Relaxed structures from a DFT study of these cases:
- the reaction O-H* + Ru(EtCp)2 → O-Ru(EtCp)* + EtCpH (Ru(EtCp)2 = bis(ethylcyclopentadienyl)ruthenium) at a full inhibitor layer of hexamethyldisilazane (bound by SiMe3(NHSiMe3) + H* → SiC3H9* + SiC3H11N; 2.8 per nm²), less one molecule per cell, on amorphous SiO2 with 4.1 OH per nm²
- bis(ethylcyclopentadienyl)ruthenium adsorbed on a full inhibitor layer of hexamethyldisilazane (bound by SiMe3(NHSiMe3) + H* → SiC3H9* + SiC3H11N; 2.8 per nm²), less one molecule per cell, on amorphous SiO2 with 4.1 OH per nm²
- the reaction O-[C3H9Si]* + Ru(EtCp)2 → O-Ru(EtCp)* + [C3H9Si]EtCp (Ru(EtCp)2 = bis(ethylcyclopentadienyl)ruthenium) at a full inhibitor layer of hexamethyldisilazane (bound by SiMe3(NHSiMe3) + H* → SiC3H9* + SiC3H11N; 2.8 per nm²), less one molecule per cell, on amorphous SiO2 with 4.1 OH per nm²
- the reaction O-[C3H9Si]* + Ru(EtCp)2 → O-Ru(EtCp)* + [C3H9Si]EtCp (Ru(EtCp)2 = bis(ethylcyclopentadienyl)ruthenium) at a full inhibitor layer of hexamethyldisilazane (bound by SiMe3(NHSiMe3) + H* → SiC3H9* + SiC3H11N; 2.8 per nm²) on amorphous SiO2 with 4.1 OH per nm²
- bis(ethylcyclopentadienyl)ruthenium adsorbed on a full inhibitor layer of hexamethyldisilazane (bound by SiMe3(NHSiMe3) + H* → SiC3H9* + SiC3H11N; 2.8 per nm²) on amorphous SiO2 with 4.1 OH per nm²
- the reaction O-H* + Ru(EtCp)2 → O-Ru(EtCp)* + EtCpH (Ru(EtCp)2 = bis(ethylcyclopentadienyl)ruthenium) at a full inhibitor layer of hexamethyldisilazane (bound by SiMe3(NHSiMe3) + H* → SiC3H9* + SiC3H11N; 2.8 per nm²) on amorphous SiO2 with 4.1 OH per nm²

They can include metastable forms and reference structures, such as a clean host or a free molecule. Learned potentials proposed many of the starting structures, and made any amorphous part.

A slab (C26H62O60RuSi33), relaxed in r2SCAN+rVV10 with the first 34 atoms held:
182
Lattice="12.0481 0 0 -0.1842 12.0409 0 0 0 30" pbc="T T F"
H 6.495 8.504 6
H 1.397 2.37 6.221
H 5.891 4.253 6.189
H 11.44 11.547 6.236
O 0.269 11.591 6.618
O 0.771 2.226 6.933
O 8.161 3.645 7.092
H 10.633 4.226 7.212
Si 6.606 3.958 7.436
Si 6.571 8.685 7.449
Si 0.771 0.764 7.654
O 7.192 10.182 7.744
H 2.94 4.14 7.884
Si 9.444 3.98 8.027
O 5.941 2.668 8.148
O 7.549 7.546 8.092
O 5.076 8.57 8.086
O 2.237 0.405 8.21
O 6.488 5.182 8.481
O 9.145 0.083 8.704
O 11.695 0.874 8.784
O 9.067 5.368 8.81
O 3.884 10.753 8.875
O 9.703 2.679 8.951
Si 7.654 6.183 8.968
Si 7.948 10.878 9.001
Si 3.326 0.06 9.346
Si 10.2 1.178 9.301
Si 4.285 9.267 9.312
O 8.806 9.659 9.647
O 2.968 8.441 9.835
O 6.863 11.426 10.101
O 5.329 9.28 10.562
O 2.308 11.819 10.685
Si 3.014 4.302 9.33
O 3.005 5.895 9.474
O 4.469 1.166 9.664
Si 5.358 2.518 9.654
O 4.382 3.749 9.99
O 1.807 3.587 10.145
O 7.313 6.468 10.516
Si 2.841 7.025 10.588
O 6.569 2.641 10.732
O 10.335 1.084 10.906
Si 9.205 9.496 11.221
O 1.399 6.771 11.301
O 10.674 10.055 11.533
O 11.763 3.245 11.564
O 4.13 7.038 11.588
Si 1.335 3.308 11.671
O 9.027 7.977 11.719
Si 7.106 11.49 11.715
O 9.067 3.179 11.804
Si 10.481 2.338 11.921
Si 4.984 8.397 11.916
Si 7.596 2.461 11.962
Si 7.681 7.1 11.951
Si 2.006 0.288 12.136
O 7.918 0.887 12.064
O 8.18 10.372 12.095
O 2.01 1.924 12.216
O 0.301 11.879 12.377
O 6.421 7.972 12.514
O 1.749 4.565 12.638
Si 1.193 6.099 12.778
Si 11.375 10.687 12.85
O 5.881 11.283 12.75
O 4.015 9.264 12.865
O 7.989 5.957 13.025
O 2.733 11.598 13.261
O 10.701 1.873 13.439
O 7.015 2.905 13.404
O 0.227 9.46 13.411
O 11.769 6.021 13.463
H 9.402 3.886 13.65
O 1.932 7.216 13.709
O 10.306 11.363 13.891
Si 3.387 10.275 13.954
Si 1.141 8.503 14.355
Si 5.931 11.386 14.396
Si 10.157 0.808 14.534
O 9.293 4.256 14.533
Si 8.6 5.727 14.505
H 4.044 3.641 14.734
O 6.066 0.905 14.796
O 8.617 1.24 14.829
Si 7.209 2.048 14.792
H 1.381 2.155 14.766
O 9.721 6.864 14.828
O 2.339 9.446 14.873
Si 11.296 6.51 14.969
O 7.175 10.613 15.038
O 4.546 10.762 14.951
H 4.925 5.131 15.091
O 0.092 7.85 15.399
H 1.118 11.391 15.354
C 4.369 4.304 15.54
O 7.488 5.796 15.674
C 1.211 2.473 15.799
H 0.646 3.406 15.763
O 10.895 0.942 15.944
H 7.222 4.895 15.912
O 6.868 3.009 16.048
H 3.471 4.723 16.005
H 9.608 8.901 15.976
O 11.56 5.403 16.093
H 2.191 2.678 16.23
H 10.056 10.57 16.353
C 1.055 11.569 16.426
H 6.564 8.013 16.538
C 9.403 9.744 16.634
Si 7.622 10.246 16.61
Si 0.321 1.106 16.685
H 4.331 1.158 16.772
Si 5.409 3.415 16.801
H 2.079 11.609 16.805
H 0.558 10.707 16.88
H 10.024 3.004 17.171
H 2.653 8.911 17.232
C 6.512 8.877 17.207
H 5.47 9.202 17.272
H 8.412 0.46 17.435
H 8.881 4.312 17.416
H 6.665 0.236 17.503
C 4.547 1.929 17.513
Si 11.141 5.191 17.693
H 9.667 9.447 17.653
C 7.438 11.779 17.66
C 9.817 3.885 17.78
H 6.291 5.487 17.898
H 9.459 6.989 17.872
H 3.601 2.258 17.956
H 1.16 3.895 18.174
C 5.859 4.535 18.214
H 11.087 7.615 18.188
C 2.51 8.45 18.198
H 6.814 8.541 18.204
H 5.135 1.49 18.321
C 10.416 6.772 18.353
H 4.34 7.187 18.422
C 0.05 1.326 18.512
H 1.36 5.622 18.503
C 0.67 4.778 18.588
H 4.889 11.279 18.735
H 7.508 11.527 18.722
H 11.476 2.174 18.786
H 9.646 3.563 18.811
H 4.948 4.755 18.778
C 3.405 7.537 18.835
H 11.636 0.417 18.91
H 6.561 4.049 18.897
H 0.554 9.298 18.881
H 1.014 1.445 19.014
C 1.4 8.656 19.074
H 10.239 6.687 19.43
H 0.494 4.6 19.652
C 4.508 11.032 19.713
H 2.76 0.113 19.787
C 2.859 7.172 20.11
Ru 3.213 9.329 20.064
C 1.611 7.866 20.246
C 3.277 11.494 20.274
H 5.502 6.331 20.44
H 6.074 9.66 20.54
H 3.255 5.162 20.647
C 5.13 10.168 20.665
C 3.425 6.166 21.062
H 0.946 7.791 21.095
H 0.868 0.296 21.302
H 0.387 10.6 21.259
C 4.91 6.347 21.357
C 3.124 10.912 21.575
H 5.084 7.306 21.847
C 4.277 10.096 21.809
C 0.667 11.431 21.909
H 5.278 5.549 22.006
H 2.855 6.208 21.995
C 2.021 11.165 22.553
H 4.464 9.533 22.711
H -0.107 11.557 22.667
H 1.952 10.306 23.226
H 2.298 12.022 23.181

A slab (C26H62O60RuSi33), relaxed in r2SCAN+rVV10 with the first 34 atoms held:
182
Lattice="12.0481 0 0 -0.1842 12.0409 0 0 0 30" pbc="T T F"
H 6.495 8.504 6
H 1.397 2.37 6.221
H 5.891 4.253 6.189
H 11.44 11.547 6.236
O 0.269 11.591 6.618
O 0.771 2.226 6.933
O 8.161 3.645 7.092
H 10.633 4.226 7.212
Si 6.606 3.958 7.436
Si 6.571 8.685 7.449
Si 0.771 0.764 7.654
O 7.192 10.182 7.744
H 2.94 4.14 7.884
Si 9.444 3.98 8.027
O 5.941 2.668 8.148
O 7.549 7.546 8.092
O 5.076 8.57 8.086
O 2.237 0.405 8.21
O 6.488 5.182 8.481
O 9.145 0.083 8.704
O 11.695 0.874 8.784
O 9.067 5.368 8.81
O 3.884 10.753 8.875
O 9.703 2.679 8.951
Si 7.654 6.183 8.968
Si 7.948 10.878 9.001
Si 3.326 0.06 9.346
Si 10.2 1.178 9.301
Si 4.285 9.267 9.312
O 8.806 9.659 9.647
O 2.968 8.441 9.835
O 6.863 11.426 10.101
O 5.329 9.28 10.562
O 2.308 11.819 10.685
Si 3.006 4.299 9.328
O 3.02 5.895 9.455
O 4.47 1.162 9.661
Si 5.355 2.517 9.657
O 4.371 3.742 9.989
O 1.792 3.601 10.148
O 7.294 6.461 10.511
Si 2.852 7.019 10.572
O 6.539 2.64 10.763
O 10.331 1.101 10.909
Si 9.208 9.495 11.217
O 1.407 6.768 11.27
O 10.676 10.053 11.523
O 11.744 3.255 11.573
O 4.141 7.029 11.576
Si 1.312 3.311 11.671
O 9.022 7.973 11.701
Si 7.104 11.483 11.718
O 9.036 3.185 11.757
Si 10.444 2.368 11.93
Si 7.691 7.079 11.936
Si 4.983 8.392 11.912
Si 7.593 2.466 11.976
Si 2 0.291 12.131
O 7.894 0.883 12.078
O 8.185 10.369 12.098
O 1.993 1.925 12.209
O 0.307 11.86 12.381
O 6.422 7.952 12.524
O 1.73 4.569 12.64
Si 1.18 6.107 12.744
Si 11.381 10.667 12.845
O 5.89 11.234 12.765
O 4.012 9.243 12.876
O 8.028 5.946 13.018
O 2.741 11.598 13.246
O 10.668 1.876 13.443
O 7.046 2.876 13.447
O 11.729 6.075 13.363
O 0.207 9.419 13.398
O 1.931 7.202 13.693
Si 3.361 10.267 13.947
O 10.329 11.338 13.904
Si 1.133 8.482 14.348
Si 5.911 11.329 14.41
Si 10.18 0.788 14.533
Si 8.351 6.132 14.607
H 4.146 3.223 14.739
O 6.056 0.849 14.809
O 8.625 1.152 14.845
H 1.755 1.27 14.838
Si 7.223 1.958 14.79
H 4.914 4.816 14.788
O 9.722 6.995 14.758
H 6.659 7.57 14.751
Si 11.256 6.515 14.878
O 2.302 9.461 14.867
O 4.514 10.733 14.959
O 7.11 10.52 15.098
O 7.104 6.911 15.292
C 4.425 4.051 15.397
O 8.665 4.759 15.36
O 0.106 7.795 15.391
H 1.246 2.726 15.688
H 7.973 4.171 15.712
C 1.586 1.694 15.831
H 3.499 4.48 15.791
O 10.928 0.953 15.937
O 11.486 5.318 15.916
H 0.089 10.437 15.926
O 6.961 2.902 16.083
H 9.516 8.925 16.13
H 2.55 1.718 16.34
H 9.899 10.613 16.471
H 5.522 8.739 16.749
Si 7.497 10.242 16.709
Si 0.303 0.718 16.759
Si 5.539 3.498 16.779
C 9.278 9.772 16.774
C 0.462 10.94 16.817
H 1.526 10.728 16.915
H 4.513 1.277 17.249
H 10.22 2.981 17.35
H 6.532 5.707 17.295
H 8.137 0.558 17.404
C 6.379 8.92 17.402
H 6.908 7.974 17.507
H 6.43 0.156 17.625
Si 11.339 5.2 17.569
H 3.4 8.273 17.716
H -0.04 10.483 17.673
C 7.261 11.807 17.698
C 4.753 2.173 17.825
H 1.479 4.022 17.75
H 9.112 4.254 17.849
H 9.556 9.509 17.798
C 6.046 4.914 17.866
H 1.648 5.767 17.944
H 9.681 7.007 17.888
C 10.12 3.86 17.988
H 11.319 7.66 18.012
H 4.294 10.793 18.062
C 1.023 4.906 18.202
H 3.821 2.557 18.252
H 5.158 5.348 18.336
C 10.688 6.804 18.263
C 3.009 8.993 18.418
H 5.982 9.205 18.378
C 0.102 1.279 18.522
C 3.485 10.327 18.605
H 5.405 1.888 18.653
H 0.154 2.354 18.674
H 6.72 4.586 18.662
H 7.441 11.58 18.754
H 11.192 0.925 18.915
H 10.217 3.542 19.029
H 0.892 0.809 19.114
H 1.052 4.786 19.288
C 1.915 8.789 19.312
H 10.619 6.734 19.353
H 1.344 7.878 19.41
C 2.684 10.94 19.617
H 2.792 11.95 19.987
C 1.706 9.992 20.062
H 5.648 7.037 20.339
Ru 3.714 9.227 20.47
H 11.826 10.735 20.53
H 6.623 9.53 20.595
H 5.459 0.108 20.665
C 5.272 7.797 21.007
H 11.702 8.309 21.056
C 5.787 9.122 21.142
C 0.616 10.254 21.053
H 6.873 11.821 21.333
C 6.046 0.102 21.587
C 0.111 9.004 21.762
H 0.973 10.985 21.784
C 4.173 7.661 21.911
H 6.111 1.122 21.967
H 3.572 6.775 22.051
C 5.009 9.82 22.123
H 0.934 8.484 22.257
H 11.406 9.257 22.51
C 4.015 8.904 22.598
C 5.227 11.216 22.617
H 4.265 11.623 22.943
H 3.274 9.126 23.353
H 5.861 11.18 23.512

A slab (C26H62O60RuSi33), relaxed in r2SCAN+rVV10 with the first 34 atoms held:
182
Lattice="12.0481 0 0 -0.1842 12.0409 0 0 0 30" pbc="T T F"
H 6.495 8.504 6
H 1.397 2.37 6.221
H 5.891 4.253 6.189
H 11.44 11.547 6.236
O 0.269 11.591 6.618
O 0.771 2.226 6.933
O 8.161 3.645 7.092
H 10.633 4.226 7.212
Si 6.606 3.958 7.436
Si 6.571 8.685 7.449
Si 0.771 0.764 7.654
O 7.192 10.182 7.744
H 2.94 4.14 7.884
Si 9.444 3.98 8.027
O 5.941 2.668 8.148
O 7.549 7.546 8.092
O 5.076 8.57 8.086
O 2.237 0.405 8.21
O 6.488 5.182 8.481
O 9.145 0.083 8.704
O 11.695 0.874 8.784
O 9.067 5.368 8.81
O 3.884 10.753 8.875
O 9.703 2.679 8.951
Si 7.654 6.183 8.968
Si 7.948 10.878 9.001
Si 3.326 0.06 9.346
Si 10.2 1.178 9.301
Si 4.285 9.267 9.312
O 8.806 9.659 9.647
O 2.968 8.441 9.835
O 6.863 11.426 10.101
O 5.329 9.28 10.562
O 2.308 11.819 10.685
Si 3.011 4.304 9.331
O 2.996 5.897 9.476
O 4.468 1.167 9.664
Si 5.356 2.52 9.655
O 4.381 3.752 9.987
O 1.806 3.592 10.151
O 7.316 6.47 10.516
Si 2.839 7.027 10.591
O 6.562 2.646 10.74
O 10.328 1.082 10.906
Si 9.211 9.496 11.218
O 1.398 6.78 11.309
O 10.684 10.054 11.514
O 11.758 3.244 11.557
O 4.131 7.036 11.587
Si 1.329 3.313 11.675
O 9.028 7.98 11.723
Si 7.107 11.486 11.713
O 9.062 3.177 11.803
Si 10.477 2.339 11.918
Si 4.984 8.396 11.917
Si 7.59 2.464 11.97
Si 7.685 7.097 11.953
Si 2.01 0.294 12.136
O 7.903 0.888 12.071
O 8.193 10.38 12.093
O 2.012 1.931 12.219
O 0.303 11.889 12.367
O 6.422 7.967 12.515
O 1.727 4.572 12.647
O 5.882 11.252 12.741
Si 1.177 6.109 12.784
Si 11.382 10.69 12.83
O 4.003 9.256 12.863
O 8.008 5.948 13.017
O 2.737 11.602 13.262
O 10.703 1.878 13.436
O 7.022 2.909 13.419
O 0.242 9.468 13.386
O 11.745 6.043 13.458
H 9.419 3.869 13.684
O 1.917 7.216 13.726
O 10.307 11.358 13.866
Si 3.385 10.273 13.954
Si 1.132 8.517 14.355
Si 5.94 11.361 14.385
Si 10.166 0.797 14.521
Si 8.576 5.708 14.515
O 9.277 4.241 14.561
O 6.082 0.881 14.769
O 8.629 1.225 14.825
Si 7.216 2.028 14.792
H 1.531 2.181 14.899
O 9.695 6.838 14.871
O 2.326 9.463 14.88
O 4.556 10.741 14.946
Si 11.283 6.528 14.97
O 7.191 10.6 15.028
O 0.057 7.886 15.385
H 1.293 11.468 15.504
H 0.45 3.365 15.635
O 7.425 5.793 15.643
H 7.009 4.931 15.79
O 10.917 0.911 15.923
C 1.146 2.553 15.854
H 9.651 8.895 15.912
H 4.33 4.722 15.985
H 3.92 1.697 16.14
O 6.872 2.963 16.062
O 11.606 5.438 16.096
H 10.093 10.564 16.286
H 1.991 2.975 16.399
H 6.563 8.017 16.488
C 9.451 9.733 16.576
Si 7.67 10.222 16.585
C 1.1 11.638 16.562
Si 0.296 1.149 16.732
H 0.566 10.764 16.946
C 4.768 4.659 16.986
C 4.418 1.686 17.11
H 5.398 5.539 17.129
H 2.072 11.689 17.06
Si 5.677 3.053 17.244
H 9.96 3.148 17.168
C 6.553 8.863 17.181
H 4.808 0.679 17.255
H 5.524 9.223 17.274
H 8.451 0.443 17.407
H 8.9 4.524 17.405
H 2.667 9.241 17.442
H 6.719 0.16 17.61
H 9.736 9.437 17.588
H 3.944 4.726 17.705
Si 11.198 5.26 17.702
C 7.518 11.733 17.672
C 9.801 4.035 17.782
H 3.659 1.864 17.881
H 9.619 7.147 17.913
H 4.392 7.337 18.228
H 11.285 7.687 18.195
H 6.861 8.492 18.162
H 1.138 3.852 18.255
C 2.591 8.653 18.345
C 10.573 6.879 18.373
C 11.928 1.388 18.53
H 1.438 5.582 18.486
C 0.701 4.783 18.611
H 11.236 2.202 18.725
H 7.678 11.455 18.718
H 9.598 3.72 18.808
C 3.504 7.635 18.763
H 11.479 0.462 18.904
C 6.522 3.037 18.897
H 7.132 2.143 19.035
H 7.166 3.91 19.017
H 0.784 1.568 19.113
H 4.97 11.459 19.122
C 1.568 8.758 19.339
H 0.737 9.449 19.327
H 2.59 0.34 19.45
H 10.416 6.803 19.453
H 5.777 3.067 19.695
H 0.507 4.681 19.683
H 5.574 5.888 19.718
C 3.055 7.098 20.015
C 4.72 11.003 20.068
Ru 3.48 9.228 20.246
H 3.298 5.019 20.347
C 1.854 7.8 20.365
H 6.377 9.525 20.379
C 2.727 0.314 20.535
H 4.09 1.999 20.619
C 5.197 5.958 20.74
C 5.463 9.979 20.733
H 2.386 2.456 20.759
C 3.673 5.962 20.769
C 3.562 11.312 20.856
H 1.762 0.026 20.961
C 3.127 1.702 21.039
H 5.586 6.881 21.173
H 5.598 5.111 21.299
H 1.272 7.632 21.26
H 3.319 5.991 21.804
C 4.774 9.652 21.943
C 3.606 10.475 22.018
H 3.225 1.71 22.126
H 5.077 8.912 22.669
H 2.868 10.462 22.808

A slab (C12H44O60Si33), relaxed in r2SCAN+rVV10 with the first 34 atoms held:
149
Lattice="12.0481 0 0 -0.1842 12.0409 0 0 0 27.5" pbc="T T F"
H 6.495 8.504 6
H 1.397 2.37 6.221
H 5.891 4.253 6.189
H 11.44 11.547 6.235
O 0.269 11.591 6.618
O 0.771 2.226 6.933
O 8.161 3.645 7.092
H 10.633 4.226 7.212
Si 6.606 3.958 7.436
Si 6.571 8.685 7.449
Si 0.771 0.764 7.654
O 7.192 10.182 7.743
H 2.94 4.14 7.884
Si 9.444 3.98 8.027
O 5.941 2.668 8.148
O 7.549 7.546 8.092
O 5.076 8.57 8.086
O 2.237 0.405 8.21
O 6.488 5.182 8.481
O 9.145 0.083 8.704
O 11.695 0.874 8.784
O 9.067 5.368 8.81
O 3.884 10.753 8.875
O 9.703 2.679 8.951
Si 7.654 6.183 8.968
Si 7.948 10.878 9
Si 3.326 0.06 9.347
Si 10.2 1.178 9.301
Si 4.285 9.267 9.312
O 8.806 9.659 9.647
O 2.968 8.441 9.835
O 6.863 11.426 10.101
O 5.329 9.28 10.562
O 2.308 11.819 10.685
Si 3.015 4.301 9.33
O 3.014 5.895 9.469
O 4.471 1.164 9.664
Si 5.359 2.517 9.656
O 4.381 3.745 9.991
O 1.805 3.592 10.147
O 7.316 6.465 10.518
Si 2.846 7.024 10.583
O 6.567 2.64 10.74
O 10.331 1.079 10.905
Si 9.198 9.497 11.224
O 1.402 6.769 11.288
O 10.665 10.061 11.535
O 11.761 3.235 11.568
O 4.131 7.037 11.588
Si 1.332 3.307 11.672
O 9.026 7.978 11.722
Si 7.098 11.491 11.714
O 9.069 3.172 11.808
Si 10.481 2.326 11.926
Si 4.984 8.396 11.917
Si 7.596 2.457 11.969
Si 7.683 7.097 11.954
Si 1.999 0.289 12.133
O 7.919 0.883 12.067
O 8.166 10.367 12.098
O 2.012 1.924 12.215
O 0.291 11.885 12.366
O 6.42 7.965 12.515
O 1.739 4.566 12.64
O 5.862 11.3 12.738
Si 1.188 6.102 12.763
Si 11.376 10.687 12.847
O 4.016 9.265 12.865
O 8.003 5.957 13.028
O 2.715 11.593 13.262
O 10.696 1.856 13.442
O 7.026 2.899 13.418
O 11.752 6.044 13.424
O 0.24 9.461 13.391
H 9.409 3.867 13.615
O 1.927 7.21 13.704
O 10.317 11.35 13.907
Si 3.376 10.273 13.952
Si 1.141 8.503 14.345
Si 5.914 11.388 14.384
Si 10.159 0.795 14.545
O 9.338 4.237 14.502
Si 8.616 5.692 14.502
H 4.081 3.437 14.72
O 6.063 0.902 14.804
O 8.616 1.214 14.838
Si 7.216 2.033 14.802
H 1.564 1.884 14.871
Si 11.308 6.502 14.947
O 9.725 6.831 14.865
O 2.335 9.443 14.875
O 4.53 10.773 14.947
H 4.885 4.986 15.011
O 7.151 10.588 15.004
O 0.081 7.856 15.381
C 4.358 4.159 15.494
H 0.903 11.096 15.566
H 0.79 3.21 15.733
O 7.496 5.709 15.661
C 1.318 2.264 15.867
H 3.431 4.556 15.915
H 7.274 4.794 15.903
H 9.658 9.017 15.947
O 10.888 0.947 15.957
O 11.651 5.383 16.042
O 6.894 2.988 16.07
H 6.646 7.801 16.293
H 2.264 2.464 16.37
H 9.91 10.683 16.477
Si 7.518 10.113 16.565
C 0.867 11.367 16.619
C 9.335 9.776 16.659
Si 0.287 1.001 16.759
Si 5.422 3.39 16.811
H 4.381 1.119 16.892
H 5.417 8.893 16.949
C 6.478 8.632 16.98
H 1.894 11.334 16.991
H 0.289 10.599 17.137
H 10.037 3.118 17.225
H 7.815 0.386 17.486
H 8.992 4.506 17.493
C 4.626 1.908 17.604
Si 11.309 5.229 17.665
H 9.586 9.426 17.663
C 7.093 11.506 17.728
H 6.023 11.717 17.707
C 9.908 4.015 17.832
H 6.203 5.559 17.777
H 9.785 7.156 17.884
H 6.705 8.274 17.989
H 3.703 2.23 18.095
H 1.297 3.845 18.076
C 5.845 4.601 18.158
H 11.454 7.666 18.163
C 10.733 6.866 18.342
H 5.274 1.493 18.378
H 1.578 5.561 18.381
C 0.856 4.747 18.499
C 12.013 1.332 18.562
H 11.587 2.306 18.784
H 6.607 4.189 18.824
H 4.952 4.794 18.759
H 7.352 11.228 18.753
H 11.329 0.568 18.941
H 9.75 3.714 18.871
H 0.901 1.237 19.12
H 10.569 6.791 19.42
H 0.712 4.582 19.569

A slab (C23H54O60RuSi32), relaxed in r2SCAN+rVV10 with the first 34 atoms held:
170
Lattice="12.0481 0 0 -0.1842 12.0409 0 0 0 30" pbc="T T F"
H 6.495 8.504 6
H 1.397 2.37 6.221
H 5.891 4.253 6.189
H 11.44 11.547 6.236
O 0.269 11.591 6.618
O 0.771 2.226 6.933
O 8.161 3.645 7.092
H 10.633 4.226 7.212
Si 6.606 3.958 7.436
Si 6.571 8.685 7.449
Si 0.771 0.764 7.654
O 7.192 10.182 7.744
H 2.94 4.14 7.884
Si 9.444 3.98 8.027
O 5.941 2.668 8.148
O 7.549 7.546 8.092
O 5.076 8.57 8.086
O 2.237 0.405 8.21
O 6.488 5.182 8.481
O 9.145 0.083 8.704
O 11.695 0.874 8.784
O 9.067 5.368 8.81
O 3.884 10.753 8.875
O 9.703 2.679 8.951
Si 7.654 6.183 8.968
Si 7.948 10.878 9.001
Si 3.326 0.06 9.346
Si 10.2 1.178 9.301
Si 4.285 9.267 9.312
O 8.806 9.659 9.647
O 2.968 8.441 9.835
O 6.863 11.426 10.101
O 5.329 9.28 10.562
O 2.308 11.819 10.685
Si 3.013 4.302 9.329
O 3.035 5.898 9.464
O 4.473 1.16 9.661
Si 5.359 2.515 9.66
O 4.375 3.74 9.99
O 1.795 3.616 10.15
O 7.284 6.452 10.515
Si 2.86 7.023 10.577
O 6.539 2.636 10.773
O 10.339 1.093 10.905
Si 9.215 9.471 11.208
O 1.417 6.79 11.279
O 10.703 9.993 11.478
O 11.739 3.27 11.563
O 4.138 7.044 11.591
O 9.049 3.18 11.742
Si 1.307 3.327 11.671
O 9.005 7.955 11.7
Si 7.119 11.47 11.719
Si 10.455 2.363 11.918
Si 7.663 7.08 11.942
Si 4.969 8.414 11.924
Si 7.609 2.457 11.972
Si 1.992 0.299 12.127
O 7.906 0.873 12.073
O 8.21 10.364 12.089
O 1.975 1.932 12.201
O 0.303 11.839 12.351
O 6.41 7.974 12.53
O 1.713 4.587 12.643
Si 1.187 6.133 12.751
Si 11.398 10.623 12.795
O 5.921 11.211 12.784
O 3.987 9.265 12.884
O 7.966 5.956 13.053
O 11.725 6.146 13.34
O 2.729 11.627 13.258
O 10.693 1.852 13.421
O 0.238 9.393 13.36
O 7.114 2.861 13.462
O 1.954 7.21 13.717
O 10.304 11.271 13.817
Si 3.348 10.298 13.96
Si 1.146 8.492 14.357
Si 5.931 11.321 14.429
Si 10.243 0.712 14.48
Si 8.333 6.199 14.623
H 4.41 3.542 14.693
O 9.693 7.083 14.692
O 6.119 0.845 14.813
O 8.706 1.106 14.849
Si 7.309 1.928 14.793
H 5.331 5.048 14.811
Si 11.22 6.588 14.848
H 6.653 7.635 14.824
O 2.274 9.512 14.897
H 1.798 1.943 14.965
H 0.673 3.313 14.955
O 4.513 10.76 14.957
O 7.104 10.503 15.153
C 4.748 4.322 15.382
O 8.716 4.846 15.411
O 7.107 6.968 15.352
O 0.107 7.812 15.395
C 1.226 2.627 15.599
H 8.064 4.174 15.705
O 11.13 0.757 15.806
H 3.863 4.833 15.765
O 11.353 5.37 15.899
H 10.528 4.864 15.974
O 7.113 2.889 16.079
H 1.945 3.219 16.17
H 9.928 10.211 16.384
H 9.236 8.591 16.461
Si 0.111 1.671 16.735
H 3.15 7.112 16.66
Si 5.725 3.584 16.78
Si 7.489 10.313 16.782
C 9.186 9.59 16.891
H 4.401 1.486 16.987
H 1.264 5.234 17.136
H 6.16 8.233 17.138
H 1.586 11.925 17.16
H 10.248 3.17 17.286
H 8.463 0.572 17.368
H 6.708 0.44 17.546
H 6.827 5.686 17.516
H 5.202 9.68 17.497
C 2.993 6.587 17.592
C 6.196 9.231 17.575
H 0.899 9.595 17.564
C 4.707 2.297 17.652
C 7.468 11.95 17.673
C 1.121 0.512 17.775
C 11.099 2.746 17.827
C 2.007 5.58 17.838
H 9.479 9.527 17.942
H 3.801 2.791 18.018
C 6.422 4.796 18
H 11.072 7.721 17.981
H 11.673 3.575 18.245
H 0.306 11.898 18.379
H 1.763 1.08 18.455
H 5.219 1.869 18.516
C 0.683 9.118 18.507
H 7.223 4.32 18.574
H 6.427 9.12 18.64
H 10.691 2.164 18.657
H 5.646 5.118 18.697
C 11.73 8.125 18.732
H 7.586 11.751 18.743
C 3.726 6.794 18.801
H 4.535 7.495 18.928
Ru 1.636 7.278 19.133
C 2.143 5.165 19.202
H 10.75 5.368 19.155
H 9.387 6.483 19.211
H 1.543 4.418 19.705
C 1.362 9.346 19.744
C 3.205 5.915 19.807
C 10.07 5.893 19.828
H 2.176 10.037 19.902
C 11.779 7.73 20.107
H 9.475 5.153 20.364
C 0.778 8.488 20.728
C 10.848 6.778 20.793
H 4.458 4.919 21.201
C 3.728 5.74 21.198
H 5.26 7.278 21.188
H 10.144 7.356 21.404
H 11.42 6.162 21.493
H 3.68 7.829 21.747
H 2.907 5.417 21.844
C 4.381 6.992 21.769
H 1.061 8.426 21.769
H 4.704 6.832 22.798
